Relaxed structures from a DFT study of SiHCl3 adsorbed on a free monolayer of MoS2

They can include metastable forms and reference structures, such as a clean host or a free molecule. Learned potentials proposed many of the starting structures, and made any amorphous part.

A slab (Cl3HMo16S32Si), relaxed in r2SCAN+rVV10 with the first atom held:
53
Lattice="12.6927 0 0 -6.3464 10.9922 0 0 0 24" pbc="T T F"
S 1.587 0.916 5
S 4.761 0.916 5
S 7.933 0.916 5.002
S 11.106 0.916 5
S 0 3.664 5
S 3.174 3.664 5
S 6.347 3.664 5
S 9.52 3.664 5
S -1.587 6.412 5
S 1.587 6.412 5
S 4.76 6.412 5
S 7.933 6.412 5
S -3.173 9.16 5
S 0.001 9.161 5
S 3.173 9.161 5
S 6.347 9.16 5
Mo 0 1.832 6.555
Mo 3.174 1.832 6.555
Mo 6.347 1.832 6.557
Mo 9.52 1.832 6.557
Mo -1.586 4.58 6.555
Mo 1.587 4.58 6.555
Mo 4.76 4.58 6.555
Mo 7.933 4.58 6.555
Mo -3.173 7.328 6.555
Mo 0.001 7.329 6.555
Mo 3.173 7.329 6.555
Mo 6.347 7.328 6.555
Mo -4.759 10.076 6.556
Mo -1.586 10.076 6.555
Mo 1.587 10.076 6.557
Mo 4.76 10.076 6.555
S 1.587 0.918 8.11
S 4.759 0.916 8.112
S 7.933 0.916 8.112
S 11.107 0.916 8.112
S 0 3.664 8.111
S 3.174 3.664 8.111
S 6.347 3.665 8.111
S 9.52 3.665 8.111
S -1.585 6.412 8.11
S 1.587 6.412 8.11
S 4.759 6.412 8.11
S 7.933 6.412 8.109
S -3.172 9.161 8.109
S 0 9.16 8.111
S 3.174 9.16 8.111
S 6.346 9.161 8.109
Cl -3.101 7.282 11.391
Cl 6.272 7.291 11.392
Cl -4.753 10.161 11.39
Si -4.758 8.245 12.064
H -4.758 8.246 13.53

A slab (Cl3HMo16S32Si), relaxed in r2SCAN+rVV10 with the first atom held:
53
Lattice="12.6927 0 0 -6.3464 10.9922 0 0 0 24" pbc="T T F"
S 1.587 0.916 5
S 4.76 0.917 4.999
S 7.934 0.918 4.999
S 11.107 0.917 5
S 0.002 3.666 5.001
S 3.173 3.666 5
S 6.347 3.666 5
S 9.52 3.666 5
S -1.585 6.414 5.001
S 1.587 6.413 5.003
S 4.76 6.414 5
S 7.934 6.413 5
S -3.173 9.161 5
S 0.001 9.16 5
S 3.174 9.16 5
S 6.348 9.161 5
Mo 0.001 1.833 6.555
Mo 3.174 1.833 6.555
Mo 6.347 1.833 6.555
Mo 9.52 1.833 6.555
Mo -1.586 4.581 6.555
Mo 1.587 4.581 6.558
Mo 4.761 4.581 6.555
Mo 7.934 4.581 6.555
Mo -3.172 7.329 6.555
Mo 0 7.33 6.558
Mo 3.175 7.33 6.557
Mo 6.347 7.329 6.555
Mo -4.759 10.077 6.556
Mo -1.586 10.078 6.554
Mo 1.587 10.078 6.554
Mo 4.761 10.078 6.555
S 1.587 0.918 8.111
S 4.76 0.917 8.11
S 7.934 0.917 8.11
S 11.107 0.917 8.111
S -0.001 3.664 8.111
S 3.176 3.664 8.111
S 6.347 3.665 8.11
S 9.52 3.665 8.111
S -1.587 6.412 8.111
S 1.588 6.414 8.112
S 4.762 6.412 8.111
S 7.934 6.413 8.111
S -3.172 9.161 8.111
S 0.001 9.164 8.11
S 3.174 9.164 8.111
S 6.346 9.161 8.111
Cl 1.562 4.538 11.408
Cl -0.035 7.449 11.417
Cl 3.283 7.377 11.421
Si 1.602 6.452 12.086
H 1.601 6.447 13.552

A slab (Cl3HMo16S32Si), relaxed in r2SCAN+rVV10 with the first atom held:
53
Lattice="12.6927 0 0 -6.3464 10.9922 0 0 0 24" pbc="T T F"
S 1.587 0.916 5
S 4.762 0.917 5.001
S 7.934 0.916 5.004
S 11.106 0.917 5.001
S 0.001 3.665 5.002
S 3.174 3.665 5.002
S 6.347 3.664 5.004
S 9.521 3.664 5.004
S -1.585 6.411 5.002
S 1.587 6.412 5.003
S 4.76 6.411 5.001
S 7.934 6.41 5
S -3.172 9.16 4.999
S 0.002 9.16 5.002
S 3.173 9.16 5.001
S 6.347 9.16 4.999
Mo 0.001 1.832 6.555
Mo 3.174 1.831 6.555
Mo 6.347 1.832 6.559
Mo 9.521 1.832 6.559
Mo -1.585 4.58 6.559
Mo 1.588 4.579 6.558
Mo 4.76 4.58 6.558
Mo 7.934 4.58 6.559
Mo -3.173 7.328 6.555
Mo 0 7.328 6.558
Mo 3.175 7.329 6.558
Mo 6.348 7.328 6.554
Mo -4.759 10.076 6.555
Mo -1.586 10.076 6.555
Mo 1.587 10.076 6.558
Mo 4.761 10.076 6.554
S 1.587 0.915 8.111
S 4.759 0.915 8.112
S 7.934 0.915 8.115
S 11.108 0.915 8.112
S 0.001 3.661 8.112
S 3.174 3.661 8.112
S 6.346 3.664 8.115
S 9.521 3.664 8.115
S -1.588 6.414 8.112
S 1.588 6.412 8.111
S 4.763 6.414 8.111
S 7.934 6.414 8.112
S -3.173 9.16 8.11
S -0.002 9.161 8.112
S 3.177 9.161 8.111
S 6.348 9.16 8.11
Cl -0.055 5.471 11.405
Cl 3.265 5.462 11.403
Cl 1.614 8.342 11.41
Si 1.608 6.424 12.076
H 1.609 6.421 13.542
